Relaxed structures from a DFT study of these cases:
- H2O adsorbed on a full inhibitor layer of bis(dimethylamino)dimethylsilane (bound by SiMe2(NMe2)2 + H* → SiC4H12N* + C2H7N; 2.0 per nm²) on β-Si3N4(0001) with 6.0 OH and 6.0 NH per nm²
- the reaction C4H12NSi* + H2O → C4H13NOSi + H* at a full inhibitor layer of bis(dimethylamino)dimethylsilane (bound by SiMe2(NMe2)2 + H* → SiC4H12N* + C2H7N; 2.0 per nm²) on β-Si3N4(0001) with 6.0 OH and 6.0 NH per nm²

They can include metastable forms and reference structures, such as a clean host or a free molecule. Learned potentials proposed many of the starting structures, and made any amorphous part.

A slab (C12H71N63O10Si48), relaxed in r2SCAN+rVV10 with the first 60 atoms held:
204
Lattice="13.1581 0 0 -6.5791 11.3953 0 0 0 27.5" pbc="T T F"
H 10.907 0.976 6
H 6.859 1.361 6
H 1.971 1.461 6
H 4.328 4.775 6
H 0.28 5.159 6
H 8.55 5.26 6
H -2.251 8.573 6
H 6.859 8.958 6
H 1.971 9.058 6
H 4.546 1.866 6.36
H -0.657 2.727 6.36
H 9.269 3.005 6.359
H -2.033 5.664 6.36
H 5.922 6.525 6.36
H 2.689 6.803 6.359
H 4.546 9.463 6.36
H -0.657 10.323 6.36
H -3.89 10.602 6.359
N 8.772 0 7.197
Si 10.487 0.212 7.197
Si 7.731 1.379 7.197
Si 1.52 2.207 7.197
N -0.203 2.392 7.197
N 4.609 2.426 7.197
N 8.752 2.779 7.197
N 2.193 3.798 7.197
Si 3.908 4.011 7.197
Si 1.152 5.177 7.197
Si 8.099 6.006 7.197
N -1.97 6.225 7.197
N 6.376 6.191 7.197
N 2.173 6.577 7.197
N -4.386 7.597 7.197
Si -2.672 7.809 7.197
Si 7.731 8.975 7.197
Si 1.52 9.804 7.197
N -0.203 9.989 7.197
N 4.609 10.023 7.197
N -4.406 10.375 7.197
N 4.386 0 8.649
N 10.985 1.02 8.649
N 1.97 1.372 8.649
N 6.783 1.406 8.649
Si 5.059 1.591 8.649
Si -1.152 2.42 8.649
Si 9.251 3.586 8.649
N -2.193 3.799 8.649
N 4.406 4.818 8.649
N 0.203 5.205 8.649
N 8.549 5.171 8.649
Si -1.52 5.389 8.649
Si 5.427 6.218 8.649
Si 2.672 7.384 8.649
N 4.386 7.597 8.649
N -2.173 8.617 8.649
N 1.97 8.969 8.649
N 6.782 9.003 8.649
Si 5.059 9.188 8.649
Si -1.152 10.017 8.649
Si -3.908 11.183 8.649
N 8.769 0.002 10.122
Si 10.488 0.204 10.105
Si 7.735 1.389 10.094
Si 1.512 2.21 10.096
N -0.22 2.385 10.107
N 4.609 2.412 10.099
N 8.772 2.781 10.092
N 2.19 3.802 10.113
Si 3.91 4.002 10.1
Si 1.162 5.192 10.095
Si 8.09 6.006 10.091
N -1.961 6.205 10.106
N 6.363 6.186 10.095
N 2.188 6.591 10.098
N -4.381 7.591 10.108
Si -2.665 7.794 10.101
Si 7.741 8.977 10.094
Si 1.505 9.807 10.095
N -0.221 9.994 10.098
N 4.623 10.015 10.107
N -4.402 10.386 10.097
N 1.98 1.39 11.54
N 6.781 1.429 11.535
Si 9.26 3.591 11.545
N 0.221 5.226 11.548
N 8.563 5.165 11.522
N 1.975 8.983 11.536
N 6.802 8.965 11.536
N 10.956 1.018 11.57
Si 5.058 1.58 11.561
Si -1.148 2.391 11.58
N 4.405 4.809 11.552
Si -1.497 5.387 11.573
Si 5.43 6.207 11.563
Si 2.681 7.411 11.552
N -2.172 8.596 11.552
Si 5.094 9.191 11.571
Si -1.168 10.002 11.563
Si -3.934 11.185 11.571
N -2.177 3.79 11.691
N 4.396 7.601 11.671
N -2.21 11.389 11.672
N 8.742 2.717 12.946
N 6.459 6.177 12.918
N -0.141 9.992 12.915
N -4.474 10.3 12.936
Si 10.445 0.225 13.025
Si 7.697 1.338 13
Si 1.572 2.218 13.004
N -0.132 2.338 12.969
N 4.569 2.455 12.98
Si 3.901 4.041 13.016
Si 1.157 5.163 13.004
Si 8.14 5.988 12.988
N -1.972 6.254 12.994
N 2.178 6.547 12.959
Si -2.665 7.834 13.025
Si 7.722 8.886 13.007
Si 1.537 9.801 13.001
N 4.62 10.101 12.956
N 2.199 3.813 13.114
N -4.352 7.554 13.117
N 2.174 11.389 13.155
H 4.075 1.833 13.621
H 9.528 2.624 13.582
H -2.474 5.635 13.632
H 2.961 6.46 13.603
H -0.529 2.861 13.743
H -3.877 10.459 13.74
H 6.017 6.512 13.764
H 4.51 9.494 13.761
H -0.596 10.306 13.762
H 5.953 1.967 14.114
H 8.459 4.174 14.108
H -0.543 5.788 14.207
H 1.863 8.014 14.187
O 2.18 1.446 14.313
O 6.71 1.375 14.298
O 4.363 4.922 14.3
O 8.656 5.116 14.28
O 0.2 5.166 14.332
O -2.205 8.715 14.306
O 6.773 8.794 14.334
O 2.028 8.965 14.322
H 12.91 0.246 14.412
O 10.859 1.069 14.377
H 1.588 0.792 14.742
H 6.692 9.683 14.752
O -6.36 11.287 15.186
H -1.72 3.768 15.584
H 3.553 10.142 15.827
H 3.398 7.3 15.947
H 6.104 11.381 15.917
Si 10.672 1.472 15.964
H 8.475 2.648 15.978
Si 4.274 5 15.958
H 2.06 6.147 15.955
Si -2.128 8.801 15.957
H 0.293 9.436 15.989
H -0.754 10.849 15.962
H -0.372 2.777 16.122
H 6.753 4.772 16.123
H 6.259 6.451 16.132
H -4.591 9.141 16.146
H 8.258 0.924 16.23
H 4.267 1.551 16.169
H -3.725 10.675 16.164
C -1.438 2.967 16.273
C 3.055 6.348 16.362
C -0.644 9.842 16.378
C 8.912 1.768 16.454
H 5.648 2.616 16.477
C 5.992 5.456 16.505
H 9.105 6.862 16.511
C -3.694 9.64 16.518
H 1.997 2.402 16.576
H -3.052 5.43 16.62
N 3.765 3.539 16.684
N -1.992 7.258 16.688
C 4.63 2.381 16.792
H -0.545 5.724 16.829
C 4.043 10.256 16.796
N 11.34 0.135 16.881
H 1.757 4.115 16.926
H 4.74 9.42 16.927
C -3.162 6.454 16.991
H 0.078 7.361 17.021
C 2.41 3.263 17.116
C -0.77 6.714 17.243
H -1.574 3.361 17.283
H 2.953 6.48 17.443
H 8.894 1.942 17.535
H -0.549 9.947 17.462
H 6.066 5.478 17.595
H -3.746 9.668 17.61
H 3.264 10.175 17.565
H 4.676 2.017 17.828
H -3.345 6.403 18.075
C 11.87 0.367 18.221
H -0.694 1.28 18.243
H 2.378 3.038 18.192
H -0.84 6.612 18.337
H 5.942 10.931 18.508
H 11.076 0.446 18.977

A slab (C12H71N63O10Si48), relaxed in r2SCAN+rVV10 with the first 60 atoms held:
204
Lattice="13.1581 0 0 -6.5791 11.3953 0 0 0 27.5" pbc="T T F"
H 10.907 0.976 6
H 6.859 1.361 6
H 1.971 1.461 6
H 4.328 4.775 6
H 0.28 5.159 6
H 8.55 5.26 6
H -2.251 8.573 6
H 6.859 8.958 6
H 1.971 9.058 6
H 4.546 1.866 6.36
H -0.657 2.727 6.36
H 9.269 3.005 6.359
H -2.033 5.664 6.36
H 5.922 6.525 6.36
H 2.689 6.803 6.359
H 4.546 9.463 6.36
H -0.657 10.323 6.36
H -3.89 10.602 6.359
N 8.772 0 7.197
Si 10.487 0.212 7.197
Si 7.731 1.379 7.197
Si 1.52 2.207 7.197
N -0.203 2.392 7.197
N 4.609 2.426 7.197
N 8.752 2.779 7.197
N 2.193 3.798 7.197
Si 3.908 4.011 7.197
Si 1.152 5.177 7.197
Si 8.099 6.006 7.197
N -1.97 6.225 7.197
N 6.376 6.191 7.197
N 2.173 6.577 7.197
N -4.386 7.597 7.197
Si -2.672 7.809 7.197
Si 7.731 8.975 7.197
Si 1.52 9.804 7.197
N -0.203 9.989 7.197
N 4.609 10.023 7.197
N -4.406 10.375 7.197
N 4.386 0 8.649
N 10.985 1.02 8.649
N 1.97 1.372 8.649
N 6.783 1.406 8.649
Si 5.059 1.591 8.649
Si -1.152 2.42 8.649
Si 9.251 3.586 8.649
N -2.193 3.799 8.649
N 4.406 4.818 8.649
N 0.203 5.205 8.649
N 8.549 5.171 8.649
Si -1.52 5.389 8.649
Si 5.427 6.218 8.649
Si 2.672 7.384 8.649
N 4.386 7.597 8.649
N -2.173 8.617 8.649
N 1.97 8.969 8.649
N 6.782 9.003 8.649
Si 5.059 9.188 8.649
Si -1.152 10.017 8.649
Si -3.908 11.183 8.649
N 8.77 -0.001 10.119
Si 10.489 0.203 10.099
Si 7.738 1.39 10.102
Si 1.507 2.212 10.091
N -0.219 2.397 10.094
N 4.623 2.416 10.101
N 8.763 2.791 10.099
N 2.192 3.8 10.12
Si 3.912 4.001 10.109
Si 1.159 5.188 10.105
Si 8.083 6.007 10.094
N -1.954 6.211 10.104
N 6.357 6.192 10.101
N 2.184 6.59 10.101
N 8.77 7.595 10.122
Si -2.667 7.794 10.1
Si 7.74 8.986 10.096
Si 1.508 9.805 10.094
N -0.219 9.983 10.096
N 4.618 10.013 10.098
N -4.394 10.384 10.092
N 1.966 1.378 11.526
N 8.54 5.183 11.538
N 1.967 8.98 11.543
Si -3.904 11.202 11.543
N 10.976 1.011 11.551
N 6.803 1.42 11.558
Si 5.083 1.583 11.561
Si -1.16 2.412 11.557
Si 9.247 3.608 11.556
N 4.395 4.804 11.572
N 0.231 5.226 11.567
Si -1.491 5.388 11.573
Si 5.415 6.202 11.567
Si 2.67 7.399 11.561
N -2.188 8.601 11.556
N 6.801 9.027 11.551
Si 5.08 9.182 11.554
Si -1.166 9.998 11.555
N -2.19 11.391 11.646
N -2.194 3.801 11.662
N 4.386 7.6 11.65
N -0.131 2.426 12.904
N 4.577 2.439 12.949
N 6.433 6.212 12.93
N -0.149 10.015 12.916
N -4.387 10.319 12.948
Si 10.478 0.237 13.014
Si 7.711 1.355 13.036
Si 1.548 2.215 12.988
N 8.745 2.737 12.97
Si 3.92 4.004 13.041
Si 1.155 5.147 13.044
Si 8.115 6.014 13.002
N -2.001 6.259 12.958
N 2.183 6.538 12.986
Si -2.679 7.817 13.018
Si 7.729 8.947 13.014
Si 1.528 9.826 12.992
N 4.584 10.058 12.964
N 8.779 0 13.154
N 2.213 3.791 13.167
N 8.771 7.594 13.174
H 9.533 2.641 13.608
H 2.961 6.49 13.648
H 4.128 9.413 13.604
H -3.605 10.232 13.594
H 4.289 1.815 13.695
H -2.313 5.633 13.695
H -0.59 10.386 13.747
H -0.576 2.756 13.75
H 5.946 6.461 13.781
H 1.833 0.36 14.067
H 8.45 4.19 14.122
H 1.821 7.997 14.104
H 6.06 9.731 14.122
O 10.973 1.119 14.285
O 1.993 1.305 14.27
O 8.619 5.139 14.293
O -2.208 8.687 14.31
O 1.982 8.946 14.308
O 6.751 9.067 14.333
O 6.811 1.306 14.396
O 4.436 4.802 14.361
O 0.236 5.126 14.394
H -0.289 5.914 14.618
H 6.26 2.059 14.684
H 5.156 8.227 15.119
O 4.309 7.767 15.223
H 3.621 8.449 15.207
H 3.228 2.382 15.752
Si 11.035 1.153 15.939
H -3.067 5.974 15.917
Si -1.895 8.539 15.924
H 0.329 9.614 15.92
H 8.676 1.885 16.049
H -0.383 2.897 16.037
Si 4.776 4.635 15.969
H 7.165 5.343 16.033
H -0.949 10.815 16.025
H 4.318 1.044 16.077
H 0.365 1.314 16.056
H 9.768 3.27 16.079
N 5.198 2.959 16.26
H -1.694 4.919 16.273
H 6.079 6.707 16.321
N -1.228 6.968 16.259
C -0.489 1.881 16.43
C 4.054 2.063 16.383
H -4.288 8.111 16.433
C -0.64 9.827 16.374
H 2.176 10.945 16.398
C 9.624 2.251 16.45
H 2.355 4.588 16.467
C 6.233 5.647 16.511
C -2.163 5.878 16.521
H -3.893 9.817 16.594
N 4.27 10.967 16.606
H 3.065 6.166 16.826
H 0.718 7.574 16.804
C -3.522 8.806 16.788
C 3.228 5.089 16.893
H 0.405 5.846 16.939
H 6.313 10.572 16.937
H 2.871 9.447 17.012
C 2.951 10.539 17.048
H 6.522 1.589 17.138
C -0.033 6.836 17.087
H 7.082 3.26 17.155
C 6.203 2.629 17.263
H 5.228 9.228 17.288
H 3.684 2.011 17.419
C 5.338 10.316 17.35
H -0.412 1.943 17.519
H 9.528 2.308 17.538
H -0.503 9.889 17.457
H 6.352 5.53 17.593
H -2.465 5.833 17.579
H -3.429 8.688 17.87
H 3.294 4.819 17.951
H 2.735 10.85 18.083
H -0.248 6.952 18.16
H 5.818 2.737 18.29
H 5.331 10.588 18.417

A slab (C12H69N63O9Si48), relaxed in r2SCAN+rVV10 with the first 60 atoms held:
201
Lattice="13.1581 0 0 -6.5791 11.3953 0 0 0 27.5" pbc="T T F"
H 10.907 0.976 6
H 6.859 1.361 6
H 1.971 1.461 6
H 4.328 4.775 6
H 0.28 5.159 6
H 8.55 5.26 6
H -2.251 8.573 6
H 6.859 8.958 6
H 1.971 9.058 6
H 4.546 1.866 6.36
H -0.657 2.727 6.36
H 9.269 3.005 6.359
H -2.033 5.664 6.36
H 5.922 6.525 6.36
H 2.689 6.803 6.359
H 4.546 9.463 6.36
H -0.657 10.323 6.36
H -3.89 10.602 6.359
N 8.772 0 7.197
Si 10.487 0.212 7.197
Si 7.731 1.379 7.197
Si 1.52 2.207 7.197
N -0.203 2.392 7.197
N 4.609 2.426 7.197
N 8.752 2.779 7.197
N 2.193 3.798 7.197
Si 3.908 4.011 7.197
Si 1.152 5.177 7.197
Si 8.099 6.006 7.197
N -1.97 6.225 7.197
N 6.376 6.191 7.197
N 2.173 6.577 7.197
N -4.386 7.597 7.197
Si -2.672 7.809 7.197
Si 7.731 8.975 7.197
Si 1.52 9.804 7.197
N -0.203 9.989 7.197
N 4.609 10.023 7.197
N -4.406 10.375 7.197
N 4.386 0 8.649
N 10.985 1.02 8.649
N 1.97 1.372 8.649
N 6.783 1.406 8.649
Si 5.059 1.591 8.649
Si -1.152 2.42 8.649
Si 9.251 3.586 8.649
N -2.193 3.799 8.649
N 4.406 4.818 8.649
N 0.203 5.205 8.649
N 8.549 5.171 8.649
Si -1.52 5.389 8.649
Si 5.427 6.218 8.649
Si 2.672 7.384 8.649
N 4.386 7.597 8.649
N -2.173 8.617 8.649
N 1.97 8.969 8.649
N 6.782 9.003 8.649
Si 5.059 9.188 8.649
Si -1.152 10.017 8.649
Si -3.908 11.183 8.649
N 8.77 0 10.119
Si 10.49 0.201 10.1
Si 7.738 1.389 10.102
Si 1.506 2.21 10.093
N -0.22 2.394 10.096
N 4.622 2.414 10.103
N 8.765 2.789 10.098
N 2.191 3.798 10.119
Si 3.911 3.999 10.1
Si 1.159 5.188 10.102
Si 8.085 6.008 10.093
N -1.957 6.212 10.102
N 6.359 6.192 10.096
N 2.185 6.588 10.098
N 8.77 7.597 10.119
Si -2.668 7.798 10.1
Si 7.738 8.986 10.102
Si 1.506 9.806 10.093
N -0.22 9.991 10.096
N 4.622 10.011 10.103
N -4.394 10.386 10.098
N 1.966 1.38 11.533
N 8.545 5.178 11.533
N 1.966 8.977 11.534
N 10.973 1.012 11.553
N 6.803 1.425 11.559
Si 5.083 1.591 11.57
Si -1.159 2.407 11.56
Si 9.25 3.604 11.554
N 4.394 4.811 11.553
N 0.224 5.224 11.559
Si -1.496 5.389 11.569
Si 5.419 6.206 11.56
Si 2.671 7.403 11.555
N -2.185 8.609 11.553
N 6.803 9.022 11.559
Si 5.083 9.188 11.569
Si -1.159 10.004 11.56
Si -3.908 11.201 11.554
N 4.388 0.002 11.665
N -2.191 3.8 11.665
N 4.388 7.599 11.665
N -0.134 2.417 12.914
N 6.445 6.216 12.914
N -0.134 10.014 12.915
Si 10.483 0.228 13.015
Si 7.72 1.352 13.032
Si 1.548 2.219 12.992
N 4.583 2.466 12.959
N 8.752 2.737 12.971
Si 3.904 4.027 13.015
Si 1.14 5.151 13.033
Si 8.127 6.018 12.992
N -1.996 6.264 12.959
N 2.172 6.535 12.971
Si -2.676 7.825 13.014
Si 7.72 8.949 13.032
Si 1.547 9.816 12.992
N 4.583 10.063 12.959
N -4.407 10.334 12.971
N 8.781 0 13.157
N 2.201 3.798 13.157
N -4.378 7.597 13.157
H 9.54 2.635 13.608
H 2.961 6.433 13.608
H -3.618 10.232 13.608
H 4.256 1.842 13.691
H -0.572 2.794 13.744
H -2.321 5.64 13.691
H 6.008 6.595 13.743
H 4.256 9.439 13.691
H -0.571 10.395 13.743
H 1.866 0.39 14.107
H 8.445 4.189 14.107
H 1.866 7.988 14.108
O 10.957 1.11 14.3
O 2.027 1.339 14.291
O 4.377 4.909 14.3
O 8.605 5.138 14.291
O -2.202 8.706 14.3
O 2.027 8.937 14.291
O 6.806 1.337 14.388
O 0.227 5.135 14.388
O 6.806 8.934 14.388
H 6.265 2.12 14.588
H -0.313 5.918 14.592
H 6.264 9.717 14.587
Si 11.306 1.01 15.908
H 0.452 1.952 15.912
H 3.363 2.388 15.887
Si 4.728 4.81 15.908
H 7.032 5.751 15.91
H -3.215 6.181 15.884
H 5.82 7.023 15.95
Si -1.853 8.605 15.908
H 0.448 9.552 15.908
H 3.362 9.984 15.889
H -0.761 3.224 15.954
H -0.767 10.821 15.96
H 4.618 1.201 16.231
H -1.962 4.996 16.238
H 4.618 8.796 16.227
C -0.518 2.227 16.331
N 5.275 3.204 16.278
C 6.062 6.027 16.329
N -1.304 6.999 16.276
C -0.521 9.823 16.332
N 5.275 10.799 16.277
H 8.89 0.808 16.421
H 2.31 4.614 16.419
H -4.271 8.401 16.417
C 4.244 2.196 16.499
C -2.336 5.992 16.5
C 4.245 9.791 16.499
H 9.444 2.468 16.583
H 2.87 6.272 16.585
H -3.716 10.061 16.587
C 9.716 1.427 16.781
C 3.138 5.229 16.781
C -3.445 9.018 16.781
H 7.222 3.688 16.916
H 0.643 7.482 16.914
H -5.935 11.282 16.912
H 6.815 1.975 16.992
H 0.234 5.77 16.993
H 6.814 9.57 16.992
C 6.423 2.984 17.147
C -0.156 6.78 17.147
C 6.424 10.579 17.146
H -0.412 2.31 17.417
H 6.169 6.113 17.415
H -0.411 9.902 17.418
H 3.926 2.156 17.552
H -2.658 5.958 17.552
H 3.929 9.748 17.553
H 9.793 1.305 17.864
H 3.214 5.105 17.864
H -3.37 8.892 17.864
H 6.167 3.085 18.214
H -0.412 6.883 18.213
H 6.169 10.683 18.212

A slab (C8H58N62O9Si47), relaxed in r2SCAN+rVV10 with the first 60 atoms held:
184
Lattice="13.1581 0 0 -6.5791 11.3953 0 0 0 27.5" pbc="T T F"
H 10.907 0.976 6
H 6.859 1.361 6
H 1.971 1.461 6
H 4.328 4.775 6
H 0.28 5.159 6
H 8.55 5.26 6
H -2.251 8.573 6
H 6.859 8.958 6
H 1.971 9.058 6
H 4.546 1.866 6.36
H -0.657 2.727 6.36
H 9.269 3.005 6.359
H -2.033 5.664 6.36
H 5.922 6.525 6.36
H 2.689 6.803 6.359
H 4.546 9.463 6.36
H -0.657 10.323 6.36
H -3.89 10.602 6.359
N 8.772 0 7.197
Si 10.487 0.212 7.197
Si 7.731 1.379 7.197
Si 1.52 2.207 7.197
N -0.203 2.392 7.197
N 4.609 2.426 7.197
N 8.752 2.779 7.197
N 2.193 3.798 7.197
Si 3.908 4.011 7.197
Si 1.152 5.177 7.197
Si 8.099 6.006 7.197
N -1.97 6.225 7.197
N 6.376 6.191 7.197
N 2.173 6.577 7.197
N -4.386 7.597 7.197
Si -2.672 7.809 7.197
Si 7.731 8.975 7.197
Si 1.52 9.804 7.197
N -0.203 9.989 7.197
N 4.609 10.023 7.197
N -4.406 10.375 7.197
N 4.386 0 8.649
N 10.985 1.02 8.649
N 1.97 1.372 8.649
N 6.783 1.406 8.649
Si 5.059 1.591 8.649
Si -1.152 2.42 8.649
Si 9.251 3.586 8.649
N -2.193 3.799 8.649
N 4.406 4.818 8.649
N 0.203 5.205 8.649
N 8.549 5.171 8.649
Si -1.52 5.389 8.649
Si 5.427 6.218 8.649
Si 2.672 7.384 8.649
N 4.386 7.597 8.649
N -2.173 8.617 8.649
N 1.97 8.969 8.649
N 6.782 9.003 8.649
Si 5.059 9.188 8.649
Si -1.152 10.017 8.649
Si -3.908 11.183 8.649
N 8.774 0.002 10.117
Si 10.494 0.198 10.098
Si 7.74 1.39 10.102
Si 1.504 2.207 10.097
N -0.221 2.398 10.098
N 4.618 2.412 10.102
N 8.767 2.789 10.1
N 2.19 3.795 10.118
Si 3.909 3.998 10.098
Si 1.16 5.185 10.1
Si 8.085 6.008 10.094
N -1.959 6.214 10.1
N 6.359 6.191 10.096
N 2.182 6.589 10.099
N 8.769 7.598 10.122
Si -2.669 7.8 10.101
Si 7.739 8.99 10.1
Si 1.507 9.808 10.094
N -0.219 9.99 10.098
N 4.618 10.006 10.101
N -4.393 10.389 10.099
N 1.937 1.371 11.549
N 4.386 4.812 11.549
N 8.543 5.177 11.536
N 1.968 8.983 11.538
N 10.999 0.996 11.55
N 6.804 1.425 11.556
Si 5.085 1.591 11.568
Si -1.163 2.408 11.56
Si 9.248 3.604 11.56
N 0.222 5.22 11.557
Si -1.499 5.391 11.563
Si 5.416 6.202 11.558
Si 2.667 7.407 11.554
N -2.185 8.607 11.555
N 6.801 9.031 11.553
Si 5.08 9.182 11.565
Si -1.159 10.003 11.563
Si -3.909 11.2 11.561
N 4.388 0.003 11.663
N -2.19 3.799 11.664
N 4.384 7.596 11.662
N 4.57 2.468 12.947
N 6.439 6.214 12.912
N -2.003 6.257 12.949
N -0.136 10.006 12.924
Si 10.475 0.224 13.016
Si 7.719 1.359 13.034
Si 1.541 2.221 13.01
N -0.167 2.427 12.968
N 8.755 2.738 12.976
Si 3.892 4.025 13.008
Si 1.142 5.168 13.029
Si 8.12 6.015 12.996
N 2.169 6.548 12.976
Si -2.676 7.817 13.016
Si 7.727 8.944 13.022
Si 1.546 9.822 13
N 4.575 10.042 12.975
N -4.398 10.326 12.968
N 8.782 0.006 13.149
N 2.186 3.803 13.139
N -4.38 7.593 13.16
H 9.541 2.623 13.617
H -0.475 3.145 13.622
H 2.959 6.441 13.612
H 4.1 9.42 13.629
H -3.62 10.24 13.62
H 4.302 1.85 13.706
H -2.304 5.635 13.693
H 6.008 6.615 13.736
H -0.574 10.387 13.752
H 8.443 4.195 14.133
H 1.887 8.017 14.148
H 1.856 0.421 14.192
H 11.86 1.414 14.209
H 6.026 9.585 14.222
O 10.948 1.095 14.319
O 2.023 1.372 14.323
O 4.36 4.903 14.296
O 8.59 5.146 14.303
O -2.197 8.67 14.315
O 2.066 8.965 14.3
O 6.764 8.962 14.341
O 6.788 1.331 14.369
O 0.216 5.108 14.371
H 6.316 2.142 14.643
H -0.3 5.888 14.656
H -3.094 5.99 15.84
H 6.937 6.011 15.85
Si 4.767 4.784 15.89
Si -1.842 8.503 15.917
H 0.43 9.523 15.934
H 3.643 2.215 15.956
H 5.569 7.113 16.019
H -0.833 10.74 15.985
N 5.491 3.225 16.19
H -1.784 4.868 16.22
N -1.217 6.9 16.214
C 5.96 6.136 16.319
H 5.018 1.184 16.361
C -0.549 9.754 16.359
C 4.557 2.157 16.549
H 2.397 4.321 16.453
C -2.207 5.851 16.458
H -4.242 8.165 16.463
H 7.435 3.893 16.658
H 2.811 6.011 16.713
H -3.763 9.84 16.688
H 7.176 2.156 16.839
C 3.176 4.987 16.831
C -3.436 8.806 16.829
H 0.708 7.461 16.87
C 6.718 3.138 16.981
H 0.349 5.737 16.98
C -0.072 6.737 17.107
H 6.112 6.171 17.401
H -0.44 9.839 17.443
H -2.529 5.827 17.51
H 4.275 2.192 17.611
H 3.3 4.802 17.9
H -3.327 8.639 17.904
H 6.533 3.271 18.058
H -0.346 6.855 18.166
